Computed properties of MoRh6Sn (P4/mmm)

MoRh6Sn was modelled from MoRh6Ga (P4/mmm; itself a constructed crystal) by replacing Ga by Sn.

We optimised the atoms and lattice with plane-wave r2SCAN, keeping the symmetry. For comparison we relaxed it with the hybrid HSE06 and PBEsol.

Computing times, on virtual CPUs of a shared AMD EPYC server
Method | k-points | One run
r2SCAN | 7×7×10 | 62 s on 1 CPU
PBEsol | 7×7×10 | 43 s on 1 CPU
r2SCAN+SOC | 7×7×10 | 74 s on 2 CPUs
HSE06 | 6×6×8 | 49 s on 6 CPUs
One run is the wall time to compute the 8-atom cell from scratch, at fixed geometry with those k-points, plus any analysis of its bands, orbitals and charges, which differs between methods.

The resistivity is only the part that phonons cause in a perfect, ordered crystal, by the Boltzmann equation with harmonic phonons and no thermal expansion. In tests, half of 74 compounds measured 1.1 to 2 times r2SCAN's value, or 1.2 to 2.1 times PBEsol's, in part from their defects. A quarter measured more, carbides often several times as much, and a few about a third less than was computed. The mean over directions is the inverse of the mean conductivity, and is near a polycrystal's value. HSE06 tends to make a metal's bands too wide and its moments too large, so a GGA is often nearer to measurement.

Method | Formation energy (eV/atom) | Volume per atom (Å³) | Resistivity from phonons at 300 K (mean over directions), in μΩ cm | Bulk modulus (GPa)
r2SCAN | −0.295 | 14.53 | 17.1 | n/a
HSE06 | −0.409 | 14.30 | n/a | n/a
PBEsol | −0.301 | 14.32 | 15.8 | 264

It has no band gap in r2SCAN, and the states at the Fermi level are mainly Rh d. It has none in HSE06 either.

At 0 K, r2SCAN finds no imaginary vibration in a supercell of 128 atoms.

data_MoRh6Sn
_symmetry_space_group_name_H-M 'P4/mmm'
_symmetry_Int_Tables_number 123
_cell_length_a 5.493
_cell_length_b 5.493
_cell_length_c 3.853
_cell_angle_alpha 90
_cell_angle_beta 90
_cell_angle_gamma 90
loop_
_atom_site_label
_atom_site_fract_x
_atom_site_fract_y
_atom_site_fract_z
Sn1 0.5 0.5 0
Mo1 0 0 0
Rh1 0 0.5 0
Rh2 0.2406 0.2406 0.5